Relaxed structures from a DFT study of these cases:
- tricarbonyl(trimethylenemethane)ruthenium adsorbed on a full inhibitor layer of butanethiol (bound by BuSH + OH* → C4H9S* + H2O; 5.2 per nm²) on amorphous InGaZnO4 with 6.9 OH per nm²
- the reaction [C4H9S]* + Ru(tmm)(CO)3 → [C4H9S]Ru(tmm)(CO)2* + CO (Ru(tmm)(CO)3 = tricarbonyl(trimethylenemethane)ruthenium) at a full inhibitor layer of butanethiol (bound by BuSH + OH* → C4H9S* + H2O; 5.2 per nm²) on amorphous InGaZnO4 with 6.9 OH per nm²
- the reaction O-H* + Ru(tmm)(CO)3 → O-Ru(CO)3(tmm·H)* (Ru(tmm)(CO)3 = tricarbonyl(trimethylenemethane)ruthenium) at a full inhibitor layer of butanethiol (bound by BuSH + OH* → C4H9S* + H2O; 5.2 per nm²) on amorphous InGaZnO4 with 6.9 OH per nm²
- the reaction Ru(tmm)(CO)3 → Ru(tmm)(CO)2* + CO (Ru(tmm)(CO)3 = tricarbonyl(trimethylenemethane)ruthenium) at a full inhibitor layer of butanethiol (bound by BuSH + OH* → C4H9S* + H2O; 5.2 per nm²) on amorphous InGaZnO4 with 6.9 OH per nm²
- tricarbonyl(trimethylenemethane)ruthenium adsorbed on a full inhibitor layer of butanethiol (bound by BuSH + OH* → C4H9S* + H2O; 5.2 per nm²), less one molecule per cell, on amorphous InGaZnO4 with 6.9 OH per nm²
- the reaction [C4H9S]* + Ru(tmm)(CO)3 → [C4H9S]Ru(tmm)(CO)2* + CO (Ru(tmm)(CO)3 = tricarbonyl(trimethylenemethane)ruthenium) at a full inhibitor layer of butanethiol (bound by BuSH + OH* → C4H9S* + H2O; 5.2 per nm²), less one molecule per cell, on amorphous InGaZnO4 with 6.9 OH per nm²
- the reaction O-H* + Ru(tmm)(CO)3 → O-Ru(CO)3(tmm·H)* (Ru(tmm)(CO)3 = tricarbonyl(trimethylenemethane)ruthenium) at a full inhibitor layer of butanethiol (bound by BuSH + OH* → C4H9S* + H2O; 5.2 per nm²), less one molecule per cell, on amorphous InGaZnO4 with 6.9 OH per nm²
- the reaction Ru(tmm)(CO)3 → Ru(tmm)(CO)2* + CO (Ru(tmm)(CO)3 = tricarbonyl(trimethylenemethane)ruthenium) at a full inhibitor layer of butanethiol (bound by BuSH + OH* → C4H9S* + H2O; 5.2 per nm²), less one molecule per cell, on amorphous InGaZnO4 with 6.9 OH per nm²

They can include metastable forms and reference structures, such as a clean host or a free molecule. Learned potentials proposed many of the starting structures, and made any amorphous part.

A slab (C27Ga12H60In12O53RuS5Zn12), relaxed in r2SCAN+rVV10 with the first 49 atoms held:
182
Lattice="10.829 0 0 0.3179 10.7511 0 0 0 35" pbc="T T F"
H 6.159 1.301 6.038
H 9.985 6.903 6
O 6.706 1.677 6.732
H 1.831 8.44 6.737
O 10.09 6.826 6.95
O 8.868 9.608 7.05
H 6.772 5.285 7.134
O 2.513 8.651 7.381
H 3.297 10.146 7.561
Zn 3.717 7.121 7.902
Zn 6.086 3.032 8.03
O 6.423 4.947 7.963
O 2.601 5.678 8.016
In 7.698 0.346 8.124
Zn 0.766 6.134 8.088
Ga 9.493 8.29 8.071
O 3.888 10.652 8.162
O 5.386 7.717 8.442
O 4.489 2.702 9.114
O 0.259 7.92 9.051
O 1.716 3.176 9.243
Zn 1.709 9.127 9.236
Ga 4.83 9.322 9.173
O 7.258 2.042 9.269
In 2.622 1.39 9.402
H 9.552 5.044 9.396
O 10.501 5.272 9.447
O 6.345 10.305 9.376
O 8.415 7.617 9.45
In 3.377 4.463 9.578
In 6.727 6.307 9.645
O 9.246 10.389 9.787
O 0.994 0.127 9.881
O 3.435 8.629 10.243
In 5.629 1.426 10.6
O 8.09 4.944 10.619
O 4.987 5.459 10.582
Ga 10.218 0.599 10.681
O 9.913 2.411 10.734
Zn 8.079 2.971 10.749
In 10.23 7.105 10.838
In 7.68 9.351 10.783
In 0.573 3.853 10.89
O 3.678 0.929 11.12
O 2.184 5.177 11.183
Zn 4.381 7.154 11.381
O 6.287 7.765 11.385
O 6.467 2.804 11.964
Zn 2.419 8.977 11.968
O 0.606 8.475 11.789
O 6.626 0.124 11.958
O 10.373 5.421 12.194
Zn 5.674 4.579 12.315
O 8.803 8.277 12.323
O 1.547 2.376 12.383
O 10.01 0.288 12.519
Ga 8.657 4.901 12.608
Ga 2.969 1.231 12.774
O 3.343 7.438 12.952
Ga 10.275 9.269 13.003
Ga 7.13 7.608 13.147
In 2.391 5.501 13.215
O 7.088 5.743 13.159
O 2.746 10.294 13.346
O 8.755 3.1 13.388
In 10.651 2.156 13.535
In 6.638 1.389 13.558
O 4.194 4.563 13.647
O 4.41 1.625 13.862
O 5.934 8.796 14.009
Zn 4.042 8.794 14.211
H 0.946 7.358 14.508
O 11.049 8.857 14.598
O 1.258 6.426 14.688
Ga 4.575 3.205 14.835
O 0.696 3.757 14.77
O 9.04 5.176 14.892
O 7.598 0.166 14.95
O 6.442 3.026 14.955
O 8.113 7.934 14.97
Zn 1.607 10.188 15.026
O 0.153 0.96 15.237
Ga 8.178 3.541 15.239
Ga 6.996 9.39 15.416
Ga 10.846 5.339 15.578
Ga 8.297 6.464 16.037
Zn 9.099 0.74 16.092
Zn 10.116 8.559 16.22
S 3.331 9.443 16.288
O 9.185 2.622 16.429
H 2.443 7.198 16.468
In 0.656 2.581 16.615
S 3.455 2.829 16.73
O 9.998 6.753 16.711
H 6.139 0.919 17.193
H 4.178 5.087 17.196
C 2.918 7.881 17.17
O 0.585 4.644 17.252
S 6.855 5.362 17.282
O 9.601 10.006 17.319
H 3.891 7.472 17.46
S 6.508 9.264 17.582
H 8.724 9.769 17.686
C 3.599 4.352 17.754
H 2.588 4.735 17.878
H 4.709 0.343 18.048
C 5.797 0.269 18.002
H 10.926 5.048 17.976
H 1.157 8.693 18.126
C 2.054 8.117 18.394
H 8.894 4.893 18.484
S 0.991 1.277 18.64
H 1.698 7.136 18.74
C 7.913 5.265 18.787
H 8.315 7.37 18.824
H 5.269 3.713 18.942
H 9.619 2.237 19.042
C 4.242 4.063 19.095
H 7.529 0.667 19.217
H 3.118 9.809 19.172
C 6.437 0.668 19.321
H 7.454 4.488 19.405
H 4.758 6.121 19.431
H 6.145 1.706 19.525
C 8.007 6.588 19.524
C 2.774 8.832 19.527
C 10.322 1.646 19.637
H 3.702 3.251 19.593
H 9.842 0.687 19.845
H 3.668 8.26 19.802
H 7.011 6.876 19.879
C 4.24 5.316 19.966
H 1.364 3.626 20.112
H 3.205 5.656 20.099
H 10.594 4.348 20.152
H 10.001 6.39 20.289
H 6.65 9.513 20.311
H 0.999 9.625 20.472
C 6.353 10.55 20.506
H 5.261 10.548 20.594
C 0.467 3.735 20.729
C 8.994 6.567 20.685
C 1.874 9.023 20.736
H 9.208 8.719 20.8
C 10.675 2.361 20.934
H 1.512 8.063 21.12
H 5.926 4.787 21.229
C 4.883 5.101 21.329
H 8.773 5.728 21.356
H 0.535 1.734 21.51
H 9.762 2.457 21.539
C 8.985 7.876 21.461
H 2.396 9.531 21.548
H 7.762 0.28 21.728
O 3.457 1.748 21.676
C 6.671 0.279 21.803
H 4.359 4.325 21.891
H 1.215 5.439 21.858
H 4.869 6.017 21.925
H 8.006 8.059 21.912
H 6.352 1.297 22.042
C 0.811 4.439 22.034
H 9.729 7.878 22.259
C 3.031 1.316 22.646
H 1.562 3.875 22.592
H 6.726 10.386 22.645
H 10.763 4.543 22.678
O 10.795 10.388 23.316
H 4.581 9.352 23.352
C 0.676 0.002 23.662
H 3.09 8.489 23.996
C 3.766 9.333 24.066
Ru 2.402 0.554 24.284
H 5.237 0.489 24.617
C 1.821 2.19 25.085
C 4.397 0.429 25.297
C 3.936 9.98 25.329
O 1.489 3.16 25.594
H 2.065 9.215 26.118
C 2.758 10.047 26.138
H 4.467 1.027 26.197
H 2.788 10.621 27.056

A slab (C27Ga12H60In12O53RuS5Zn12), relaxed in r2SCAN+rVV10 with the first 49 atoms held:
182
Lattice="10.829 0 0 0.3179 10.7511 0 0 0 35" pbc="T T F"
H 6.159 1.301 6.038
H 9.985 6.903 6
O 6.706 1.677 6.732
H 1.831 8.44 6.737
O 10.09 6.826 6.95
O 8.868 9.608 7.05
H 6.772 5.285 7.134
O 2.513 8.651 7.381
H 3.297 10.146 7.561
Zn 3.717 7.121 7.902
Zn 6.086 3.032 8.03
O 6.423 4.947 7.963
O 2.601 5.678 8.016
In 7.698 0.346 8.124
Zn 0.766 6.134 8.088
Ga 9.493 8.29 8.071
O 3.888 10.652 8.162
O 5.386 7.717 8.442
O 4.489 2.702 9.114
O 0.259 7.92 9.051
O 1.716 3.176 9.243
Zn 1.709 9.127 9.236
Ga 4.83 9.322 9.173
O 7.258 2.042 9.269
In 2.622 1.39 9.402
H 9.552 5.044 9.396
O 10.501 5.272 9.447
O 6.345 10.305 9.376
O 8.415 7.617 9.45
In 3.377 4.463 9.578
In 6.727 6.307 9.645
O 9.246 10.389 9.787
O 0.994 0.127 9.881
O 3.435 8.629 10.243
In 5.629 1.426 10.6
O 8.09 4.944 10.619
O 4.987 5.459 10.582
Ga 10.218 0.599 10.681
O 9.913 2.411 10.734
Zn 8.079 2.971 10.749
In 10.23 7.105 10.838
In 7.68 9.351 10.783
In 0.573 3.853 10.89
O 3.678 0.929 11.12
O 2.184 5.177 11.183
Zn 4.381 7.154 11.381
O 6.287 7.765 11.385
O 6.467 2.804 11.964
Zn 2.419 8.977 11.968
O 0.603 8.485 11.78
O 6.617 0.121 11.956
O 10.368 5.431 12.197
Zn 5.672 4.579 12.313
O 8.799 8.281 12.33
O 1.547 2.38 12.382
O 10.007 0.294 12.519
Ga 8.646 4.911 12.573
Ga 2.965 1.232 12.771
O 3.342 7.442 12.951
Ga 10.274 9.274 13.001
O 7.089 5.742 13.149
In 2.39 5.508 13.213
Ga 7.133 7.607 13.163
O 2.745 10.297 13.347
O 8.765 3.126 13.364
In 10.651 2.154 13.531
In 6.6 1.372 13.564
O 4.194 4.572 13.644
O 4.404 1.641 13.854
O 5.934 8.794 14.023
Zn 4.04 8.79 14.218
H 0.945 7.36 14.498
O 11.056 8.863 14.589
O 1.246 6.425 14.675
Ga 4.575 3.222 14.837
O 0.648 3.762 14.763
O 7.594 0.154 14.938
O 6.437 3.02 14.973
O 8.989 5.177 14.977
O 8.104 7.919 14.997
Zn 1.609 10.194 15.032
O 0.145 0.962 15.242
Ga 8.185 3.52 15.19
Ga 6.998 9.38 15.437
Ga 10.827 5.351 15.58
Zn 9.087 0.733 16.086
Ga 8.287 6.479 16.127
Zn 10.126 8.56 16.209
S 3.33 9.441 16.291
O 9.148 2.615 16.428
H 2.435 7.195 16.498
In 0.612 2.595 16.618
S 3.384 2.756 16.666
O 10.022 6.763 16.712
H 6.39 0.962 17.119
O 0.612 4.661 17.237
C 2.919 7.884 17.188
O 9.62 10.006 17.31
H 4.153 4.91 17.449
S 6.747 5.633 17.442
H 3.892 7.475 17.479
S 6.507 9.335 17.612
H 8.755 9.757 17.695
C 3.586 4.1 17.903
C 6.006 0.389 17.966
H 4.935 0.592 18.041
H 10.972 5.067 17.972
H 2.584 4.465 18.124
H 1.147 8.683 18.132
H 8.772 4.672 18.378
C 2.064 8.146 18.413
S 0.964 1.393 18.703
C 7.808 4.963 18.801
H 1.743 7.171 18.807
H 5.28 3.221 18.86
H 8.432 7.686 18.923
H 9.589 2.346 19.09
C 4.279 3.567 19.138
H 7.306 4.038 19.094
H 3.129 9.883 19.089
H 7.78 0.426 19.186
C 6.737 0.758 19.246
H 6.779 1.852 19.315
H 9.845 6.79 19.433
H 3.732 2.691 19.508
C 2.779 8.932 19.502
C 10.323 1.828 19.714
C 8.846 7.107 19.753
H 3.671 8.375 19.812
H 4.892 5.503 19.856
H 9.871 0.882 20.02
H 1.25 3.943 19.953
H 10.446 4.588 20.04
C 7.964 5.892 19.995
C 4.383 4.612 20.242
H 6.974 6.223 20.329
H 0.995 9.772 20.364
H 6.33 9.87 20.427
C 6.097 0.209 20.514
H 3.376 4.935 20.531
H 5.073 0.593 20.594
C 0.382 4.048 20.612
C 1.87 9.203 20.689
H 8.38 5.298 20.821
H 9.544 8.889 20.776
C 10.683 2.658 20.94
C 8.95 7.997 20.983
H 1.515 8.273 21.143
H 6.132 3.745 21.179
H 7.958 8.321 21.31
H 0.601 2.117 21.533
C 5.123 4.062 21.455
H 2.377 9.783 21.461
H 9.788 2.747 21.571
H 1.104 5.858 21.579
H 7.896 0.136 21.724
H 5.172 8.34 21.734
C 6.896 0.576 21.756
H 7.013 1.659 21.837
C 0.753 4.858 21.846
H 9.419 7.472 21.82
H 4.606 3.19 21.865
H 3.921 7.019 21.993
H 5.22 4.804 22.249
H 1.549 4.362 22.41
C 4.671 7.672 22.424
H 10.728 4.977 22.518
H 6.407 0.236 22.671
O 3.692 0.789 23.261
H 6.762 8.906 23.532
C 5.36 7.253 23.605
C 4.016 10.471 23.672
O 1.022 8.15 23.984
C 2.136 8.373 24.114
H 3.815 5.832 24.155
C 6.217 8.238 24.187
Ru 4.014 8.671 24.32
C 4.568 6.511 24.536
H 6.677 8.029 25.144
H 4.993 6.26 25.5
C 3.975 9.098 26.184
O 3.985 9.331 27.303

A slab (C20Ga12H54In12O50S5Zn12), relaxed in r2SCAN+rVV10 with the first 49 atoms held:
165
Lattice="10.829 0 0 0.3179 10.7511 0 0 0 32.5" pbc="T T F"
H 6.159 1.301 6.038
H 9.985 6.903 6
O 6.706 1.677 6.732
H 1.831 8.44 6.737
O 10.09 6.826 6.95
O 8.868 9.608 7.05
H 6.772 5.285 7.134
O 2.513 8.651 7.381
H 3.297 10.146 7.561
Zn 3.717 7.121 7.902
Zn 6.086 3.032 8.03
O 6.423 4.947 7.963
O 2.601 5.678 8.016
In 7.698 0.346 8.124
Zn 0.766 6.134 8.088
Ga 9.493 8.29 8.071
O 3.888 10.652 8.162
O 5.386 7.717 8.442
O 4.489 2.702 9.114
O 0.259 7.92 9.051
O 1.716 3.176 9.243
Zn 1.709 9.127 9.236
Ga 4.83 9.322 9.173
O 7.258 2.042 9.269
In 2.622 1.39 9.402
H 9.552 5.044 9.396
O 10.501 5.272 9.447
O 6.345 10.305 9.376
O 8.415 7.617 9.45
In 3.377 4.463 9.578
In 6.727 6.307 9.645
O 9.246 10.389 9.787
O 0.994 0.127 9.881
O 3.435 8.629 10.243
In 5.629 1.426 10.6
O 8.09 4.944 10.619
O 4.987 5.459 10.582
Ga 10.218 0.599 10.681
O 9.913 2.411 10.734
Zn 8.079 2.971 10.749
In 10.23 7.105 10.838
In 7.68 9.351 10.783
In 0.573 3.853 10.89
O 3.678 0.929 11.12
O 2.184 5.177 11.183
Zn 4.381 7.154 11.381
O 6.287 7.765 11.385
O 6.467 2.804 11.964
Zn 2.419 8.977 11.968
O 0.603 8.484 11.781
O 6.614 0.12 11.957
O 10.369 5.43 12.197
Zn 5.671 4.579 12.313
O 8.799 8.279 12.327
O 1.55 2.377 12.38
O 10.007 0.293 12.518
Ga 8.646 4.912 12.572
Ga 2.967 1.229 12.774
O 3.34 7.438 12.95
Ga 10.273 9.273 13.001
O 7.089 5.742 13.149
In 2.389 5.504 13.214
Ga 7.13 7.608 13.161
O 2.749 10.293 13.35
O 8.767 3.125 13.362
In 10.654 2.158 13.527
In 6.601 1.374 13.563
O 4.195 4.57 13.645
O 4.402 1.638 13.865
O 5.926 8.787 14.027
Zn 4.032 8.772 14.232
H 0.949 7.358 14.504
O 11.054 8.863 14.589
O 1.256 6.425 14.682
Ga 4.575 3.222 14.841
O 0.667 3.762 14.761
O 7.597 0.15 14.928
O 6.439 3.021 14.968
O 8.996 5.176 14.964
O 8.108 7.924 14.987
Zn 1.607 10.194 15.026
O 0.148 0.964 15.236
Ga 8.186 3.522 15.189
Ga 6.997 9.379 15.433
Ga 10.83 5.348 15.572
Zn 9.087 0.735 16.073
Ga 8.298 6.482 16.11
Zn 10.124 8.574 16.215
S 3.315 9.438 16.301
O 9.154 2.615 16.419
In 0.626 2.586 16.616
H 2.316 7.246 16.573
S 3.411 2.817 16.702
O 10.031 6.772 16.695
H 6.395 0.973 17.096
O 0.563 4.645 17.24
C 2.875 7.908 17.232
H 4.177 5.021 17.321
O 9.622 10.022 17.314
S 6.748 5.63 17.408
H 3.839 7.446 17.463
S 6.514 9.35 17.607
H 8.755 9.785 17.701
C 3.554 4.276 17.813
C 5.937 0.403 17.909
H 4.861 0.585 17.873
H 2.55 4.681 17.922
H 10.91 5.045 17.97
H 1.215 8.809 18.287
H 8.735 4.673 18.416
C 2.111 8.213 18.509
S 0.974 1.367 18.694
C 7.776 5.014 18.814
H 8.526 7.686 18.76
H 1.756 7.253 18.911
H 9.546 2.221 19.003
H 5.157 3.507 19.01
H 3.305 9.877 19.143
C 6.523 0.81 19.25
C 4.137 3.88 19.154
H 7.247 4.121 19.154
H 7.579 0.518 19.298
H 6.51 1.907 19.302
H 9.879 6.787 19.406
H 3.554 3.05 19.571
C 2.944 8.932 19.561
C 10.28 1.735 19.653
H 4.704 5.888 19.683
C 8.881 7.168 19.654
H 3.833 8.329 19.783
H 9.86 0.769 19.943
H 1.129 3.912 19.955
H 10.3 4.491 19.951
C 7.944 6.008 19.954
C 4.144 5.055 20.125
H 6.96 6.397 20.238
H 3.117 5.417 20.26
H 4.733 0.576 20.41
H 6.073 9.905 20.385
C 5.778 0.248 20.451
H 9.634 8.995 20.541
C 0.226 3.989 20.568
H 1.295 9.843 20.615
H 8.319 5.452 20.825
C 8.972 8.165 20.799
C 2.158 9.208 20.832
C 10.561 2.585 20.886
H 7.988 8.582 21.031
H 1.789 8.28 21.279
H 5.779 4.352 21.366
H 0.47 2.073 21.515
H 9.637 2.648 21.477
C 4.741 4.679 21.474
H 0.817 5.841 21.541
H 2.767 9.72 21.579
H 9.36 7.698 21.708
H 7.456 0.352 21.82
C 6.413 0.676 21.767
C 0.501 4.829 21.806
H 6.399 1.765 21.869
H 4.184 3.855 21.928
H 4.729 5.518 22.172
H 1.292 4.382 22.413
H 10.44 4.915 22.436
H 5.888 0.256 22.626

A slab (C20Ga12H54In12O50S5Zn12), relaxed in r2SCAN+rVV10 with the first 49 atoms held:
165
Lattice="10.829 0 0 0.3179 10.7511 0 0 0 32.5" pbc="T T F"
H 6.159 1.301 6.038
H 9.985 6.903 6
O 6.706 1.677 6.732
H 1.831 8.44 6.737
O 10.09 6.826 6.95
O 8.868 9.608 7.05
H 6.772 5.285 7.134
O 2.513 8.651 7.381
H 3.297 10.146 7.561
Zn 3.717 7.121 7.902
Zn 6.086 3.032 8.03
O 6.423 4.947 7.963
O 2.601 5.678 8.016
In 7.698 0.346 8.124
Zn 0.766 6.134 8.088
Ga 9.493 8.29 8.071
O 3.888 10.652 8.162
O 5.386 7.717 8.442
O 4.489 2.702 9.114
O 0.259 7.92 9.051
O 1.716 3.176 9.243
Zn 1.709 9.127 9.236
Ga 4.83 9.322 9.173
O 7.258 2.042 9.269
In 2.622 1.39 9.402
H 9.552 5.044 9.396
O 10.501 5.272 9.447
O 6.345 10.305 9.376
O 8.415 7.617 9.45
In 3.377 4.463 9.578
In 6.727 6.307 9.645
O 9.246 10.389 9.787
O 0.994 0.127 9.881
O 3.435 8.629 10.243
In 5.629 1.426 10.6
O 8.09 4.944 10.619
O 4.987 5.459 10.582
Ga 10.218 0.599 10.681
O 9.913 2.411 10.734
Zn 8.079 2.971 10.749
In 10.23 7.105 10.838
In 7.68 9.351 10.783
In 0.573 3.853 10.89
O 3.678 0.929 11.12
O 2.184 5.177 11.183
Zn 4.381 7.154 11.381
O 6.287 7.765 11.385
O 6.467 2.804 11.964
Zn 2.419 8.977 11.968
O 0.605 8.478 11.786
O 6.62 0.122 11.957
O 10.372 5.422 12.196
Zn 5.674 4.58 12.312
O 8.802 8.277 12.324
O 1.551 2.377 12.383
O 10.011 0.289 12.518
Ga 8.656 4.902 12.603
Ga 2.971 1.229 12.776
O 3.341 7.436 12.951
Ga 10.275 9.27 13.003
Ga 7.129 7.607 13.147
In 2.388 5.5 13.217
O 7.089 5.742 13.158
O 2.75 10.292 13.348
O 8.758 3.102 13.382
In 10.653 2.156 13.531
In 6.633 1.388 13.557
O 4.195 4.566 13.643
O 4.411 1.63 13.864
O 5.931 8.788 14.013
Zn 4.038 8.777 14.224
H 0.95 7.358 14.512
O 11.052 8.857 14.595
O 1.26 6.426 14.694
Ga 4.578 3.213 14.835
O 0.686 3.761 14.768
O 7.616 0.155 14.923
O 9.03 5.172 14.906
O 6.444 3.024 14.962
O 8.116 7.932 14.974
Zn 1.609 10.188 15.028
O 0.155 0.961 15.233
Ga 8.185 3.531 15.229
Ga 7.002 9.39 15.411
Ga 10.841 5.341 15.582
Ga 8.288 6.462 16.047
Zn 9.103 0.732 16.079
Zn 10.113 8.555 16.212
S 3.327 9.445 16.294
O 9.18 2.613 16.429
In 0.647 2.581 16.615
H 2.36 7.239 16.553
S 3.437 2.832 16.717
O 9.994 6.753 16.713
H 6.27 0.977 17.023
C 2.903 7.908 17.218
O 0.575 4.642 17.254
H 4.163 5.069 17.266
S 6.825 5.407 17.309
O 9.615 10.005 17.313
H 3.873 7.46 17.454
S 6.501 9.358 17.575
H 8.737 9.775 17.682
C 3.58 4.316 17.794
C 5.904 0.408 17.88
H 4.825 0.556 17.938
H 2.569 4.696 17.927
H 10.911 5.038 17.979
H 1.228 8.788 18.266
H 8.847 4.939 18.54
C 2.125 8.194 18.491
S 1.032 1.296 18.642
H 8.312 7.449 18.73
C 7.878 5.355 18.822
H 1.771 7.227 18.877
H 5.243 3.627 18.961
H 7.67 0.636 19.09
H 9.625 2.161 19.064
C 4.218 3.975 19.126
C 6.598 0.856 19.155
H 6.517 1.948 19.213
H 3.278 9.87 19.169
H 7.394 4.628 19.48
C 8.011 6.714 19.483
H 3.671 3.147 19.592
H 4.76 6.01 19.552
C 2.94 8.906 19.561
C 10.358 1.602 19.653
H 7.029 7.042 19.842
H 3.841 8.319 19.775
H 9.922 0.623 19.864
H 1.216 3.733 20.048
C 4.224 5.191 20.047
H 10.392 4.313 20.19
H 3.194 5.541 20.188
H 10.015 6.491 20.214
C 6.023 0.244 20.424
H 6.39 9.902 20.354
H 4.96 0.501 20.494
H 9.362 8.892 20.493
C 9.03 6.756 20.614
H 1.247 9.726 20.624
C 0.35 3.761 20.718
C 2.138 9.127 20.834
C 10.69 2.338 20.944
C 9.101 8.141 21.246
H 5.894 4.582 21.296
H 1.807 8.176 21.262
C 4.854 4.9 21.403
H 8.79 6.004 21.375
H 0.62 1.771 21.497
H 7.817 0.432 21.625
H 9.791 2.357 21.574
H 2.722 9.652 21.593
C 6.762 0.716 21.668
H 8.139 8.426 21.679
H 6.717 1.805 21.759
H 1.03 5.513 21.816
H 4.318 4.098 21.917
C 0.707 4.486 22.007
H 4.84 5.781 22.048
H 9.854 8.186 22.035
H 1.521 3.974 22.527
H 6.339 0.289 22.579
H 10.684 4.529 22.689

A slab (C20Ga12H54In12O50S5Zn12), relaxed in r2SCAN+rVV10 with the first 49 atoms held:
165
Lattice="10.829 0 0 0.3179 10.7511 0 0 0 32.5" pbc="T T F"
H 6.159 1.301 6.038
H 9.985 6.903 6
O 6.706 1.677 6.732
H 1.831 8.44 6.737
O 10.09 6.826 6.95
O 8.868 9.608 7.05
H 6.772 5.285 7.134
O 2.513 8.651 7.381
H 3.297 10.146 7.561
Zn 3.717 7.121 7.902
Zn 6.086 3.032 8.03
O 6.423 4.947 7.963
O 2.601 5.678 8.016
In 7.698 0.346 8.124
Zn 0.766 6.134 8.088
Ga 9.493 8.29 8.071
O 3.888 10.652 8.162
O 5.386 7.717 8.442
O 4.489 2.702 9.114
O 0.259 7.92 9.051
O 1.716 3.176 9.243
Zn 1.709 9.127 9.236
Ga 4.83 9.322 9.173
O 7.258 2.042 9.269
In 2.622 1.39 9.402
H 9.552 5.044 9.396
O 10.501 5.272 9.447
O 6.345 10.305 9.376
O 8.415 7.617 9.45
In 3.377 4.463 9.578
In 6.727 6.307 9.645
O 9.246 10.389 9.787
O 0.994 0.127 9.881
O 3.435 8.629 10.243
In 5.629 1.426 10.6
O 8.09 4.944 10.619
O 4.987 5.459 10.582
Ga 10.218 0.599 10.681
O 9.913 2.411 10.734
Zn 8.079 2.971 10.749
In 10.23 7.105 10.838
In 7.68 9.351 10.783
In 0.573 3.853 10.89
O 3.678 0.929 11.12
O 2.184 5.177 11.183
Zn 4.381 7.154 11.381
O 6.287 7.765 11.385
O 6.467 2.804 11.964
Zn 2.419 8.977 11.968
O 0.599 8.497 11.767
O 6.612 0.12 11.953
O 10.365 5.438 12.199
Zn 5.664 4.579 12.323
O 8.799 8.283 12.335
O 1.555 2.39 12.392
O 10.01 0.306 12.52
Ga 8.638 4.918 12.543
Ga 2.961 1.223 12.769
O 3.342 7.437 12.953
Ga 10.276 9.285 12.995
In 2.377 5.507 13.218
O 7.094 5.744 13.151
Ga 7.142 7.608 13.171
O 2.757 10.288 13.345
O 8.774 3.151 13.35
In 10.661 2.168 13.544
In 6.598 1.37 13.564
O 4.178 4.554 13.643
O 4.409 1.618 13.85
O 5.948 8.78 14.042
Zn 4.049 8.777 14.226
H 0.939 7.364 14.499
O 11.066 8.87 14.575
O 1.232 6.426 14.675
Ga 4.55 3.193 14.829
O 0.631 3.78 14.776
O 7.63 0.142 14.889
O 6.422 3.039 14.987
O 8.133 7.923 15.035
Zn 1.625 10.187 15.032
O 8.945 5.175 15.069
O 0.193 0.971 15.237
Ga 8.191 3.5 15.167
Ga 7.02 9.385 15.445
Ga 10.823 5.363 15.618
Zn 9.129 0.709 16.044
Ga 8.292 6.487 16.207
Zn 10.094 8.56 16.167
S 3.336 9.439 16.3
O 9.161 2.585 16.377
H 2.4 7.216 16.505
In 0.611 2.607 16.643
S 3.372 2.777 16.687
O 10.051 6.779 16.74
H 6.649 1.083 17.1
C 2.909 7.886 17.195
O 0.675 4.68 17.26
H 3.41 5.107 17.332
O 9.623 10.004 17.289
H 4.949 0.783 17.461
H 3.882 7.458 17.46
S 6.524 9.497 17.616
H 8.749 9.804 17.684
C 5.969 0.565 17.779
C 3.81 4.193 17.769
H 4.899 4.242 17.751
S 6.868 5.998 17.799
H 0.179 5.079 17.982
H 1.151 8.665 18.187
C 2.08 8.138 18.442
S 0.731 1.411 18.758
H 9.144 1.556 18.787
H 1.781 7.155 18.832
H 8.441 7.551 18.808
H 3.072 9.908 19.117
C 6.192 1.032 19.208
H 6.187 2.13 19.196
C 3.321 4.029 19.197
H 2.236 4.148 19.232
C 7.882 6.694 19.185
C 9.932 1.921 19.444
H 9.867 3.013 19.443
H 7.191 0.733 19.545
H 8.602 5.935 19.497
C 2.822 8.92 19.513
H 3.527 3.017 19.559
H 3.959 6.043 19.626
H 3.775 8.42 19.725
H 4.151 0.807 19.837
H 6.139 7.682 19.953
H 5.078 4.805 20.14
C 4.012 5.052 20.092
C 5.149 0.538 20.201
H 5.489 10.195 20.241
C 6.999 7.127 20.343
H 1.079 9.603 20.585
H 9.692 0.283 20.807
H 8.079 8.92 20.806
C 2.012 9.074 20.79
C 9.732 1.377 20.851
H 6.601 6.249 20.862
H 0.465 3.762 21.062
H 8.744 1.714 21.193
H 1.764 8.1 21.222
C 7.762 8.009 21.327
C 3.426 5.116 21.494
H 2.381 5.433 21.465
H 2.56 9.645 21.544
C 5.367 1.115 21.592
H 0.925 1.393 21.581
H 5.338 2.208 21.568
H 8.679 7.501 21.645
C 10.785 1.814 21.866
H 6.341 0.82 21.991
C 10.907 3.327 21.986
H 3.458 4.137 21.98
H 3.972 5.824 22.121
H 9.937 3.788 22.197
H 6 8.878 22.244
H 4.603 0.777 22.295
C 6.921 8.37 22.543
H 10.531 1.384 22.839
H 0.763 3.608 22.787
H 6.638 7.476 23.103
H 7.46 9.033 23.222
